W2Mo2Si5Ge3 (I4mm)

W2Mo2Si5Ge3 was modelled from WMoGe4 (P4/mmm; itself a constructed crystal) by replacing 62.5% of the Ge by Si in an ordered pattern.

Method
Our DFT code relaxed the cell in r2SCAN, with our DFT code's soft PAW datasets, plane waves to 500 eV, Gaussian smearing of 0.1 eV. A copy was also relaxed with the hybrid HSE06 (our DFT code), PBEsol (our DFT code) and the machine-learned potential PET-OMat-S.

Computing times, on virtual CPUs of a shared AMD EPYC server
Method | k-points | One run
r2SCAN (our DFT code) | 7×7×7 | 66 s on 1 CPU
PBEsol (our DFT code) | 7×7×7 | 49 s on 1 CPU
r2SCAN+rVV10 (VASP) | 7×7×7 | not given
rMS-RPBEl (VASP) | 7×7×7 | not given
HSE06 (our DFT code) | 7×7×7 | 71 s on 8 CPUs
HISS (our DFT code) | 7×7×7 | 76 s on 8 CPUs
PET-OMat-S | n/a | under 1 s on 1 CPU
One run is the wall time to compute the 12-atom cell from scratch, at fixed geometry with those k-points, plus any analysis of its bands, orbitals and charges, which differs between methods.

HSE06 tends to make a metal's bands too wide and its moments too large, so a GGA is often nearer to measurement. The density of states is a broadened average over interpolated bands, and can be 20% or more from the value at the Fermi level itself.

Structure
Tetragonal, I4mm (No. 107), with a = 4.597 Å, c = 15.904 Å
Ge 4b (0, 1/2, 0.1683), 2a (0, 0, 0.9164)
Si 4b (0, 1/2, 0.3324), 2a (0, 0, 0.0806), 2a (0, 0, 0.5790), 2a (0, 0, 0.4177)
Mo 2a (0, 0, 0.2536), 2a (0, 0, 0.7511)
W 4b (0, 1/2, 0.0001)

Properties
Property | r2SCAN | HSE06 | PBEsol | PET-OMat-S
Formation energy (eV/atom) | −0.217 | −0.293 | −0.362 | −0.238
Volume per atom (Å³) | 14.00 | 13.89 | 13.89 | 14.26
Bulk modulus (GPa) | n/a | n/a | 210 | 188
Density of states within 0.4 eV of E_F (states/eV per atom) | 0.13 | 0.08 | 0.17 | n/a
Shear modulus (GPa) | n/a | n/a | 179 | 144
Debye temperature from elasticity (K) | n/a | n/a | 602 | 544

It has no band gap in r2SCAN, and the states at the Fermi level are mainly Mo d and W d. It has none in HSE06 or HISS either.

Stability
At 0 K, r2SCAN finds no imaginary vibration at the zone centre. Its r2SCAN energy of mixing from WMoGe4 and WMoSi4 in the P4/mmm structure is +23 meV/atom.